Relaxed surfaces of Rh2As (Fm-3m)

Miller indices refer to the conventional cell with roughly a = 5.7 Å. A slab's termination, or an adsorbate's site, needn't be the most stable one. Unless it was free, the lattice is the bulk crystal's, which may come from another functional.

A (110) slab (5 As and 10 Rh atoms), relaxed in RPBE:
15
Lattice="4.0815 0 0 0 5.7721 0 0 0 22.503" pbc="T T F"
As 0 0 7.164
Rh 2.041 1.437 7.248
Rh 2.041 4.335 7.248
Rh 0 1.435 9.217
As 2.041 2.886 9.211
Rh 0 4.337 9.217
As 0 0 11.251
Rh 2.041 1.445 11.251
Rh 2.041 4.327 11.251
Rh 0 1.435 13.286
As 2.041 2.886 13.292
Rh 0 4.337 13.286
As 0 0 15.339
Rh 2.041 1.437 15.255
Rh 2.041 4.335 15.255

A (110) slab with CH3 added as an adsorbate (10 As, 1 C, 3 H and 20 Rh atoms), relaxed in RPBE with the first 18 atoms held:
34
Lattice="4.0815 5.7721 0 -4.0815 5.7721 0 0 0 22.503" pbc="T T F"
As 0 0 5.914
As 0 5.772 5.914
Rh -2.041 4.335 5.998
Rh 2.041 4.335 5.998
Rh -2.041 7.209 5.998
Rh 2.041 7.209 5.998
Rh 0 1.435 7.967
As -2.041 2.886 7.961
As 2.041 2.886 7.961
Rh 0 4.337 7.967
Rh 0 7.207 7.967
Rh 0 10.11 7.967
As 0 0 10.001
Rh -2.041 4.327 10.001
Rh 2.041 4.327 10.001
As 0 5.772 10.001
Rh -2.041 7.217 10.001
Rh 2.041 7.217 10.001
Rh 0.024 1.436 12.036
Rh 0.014 4.333 12.043
Rh -0.024 7.208 12.035
As 2.041 8.651 12.042
Rh -0.015 10.105 12.043
As 2.041 2.886 12.055
Rh -2.042 4.391 13.973
Rh 2.04 7.158 13.973
Rh 2.041 4.334 14.116
As -4.062 5.799 14.083
As -0.02 5.798 14.082
Rh -2.041 7.286 14.121
C 2.034 3.227 15.911
H -2.033 7.857 15.995
H 1.122 3.531 16.439
H -1.149 9.322 16.452
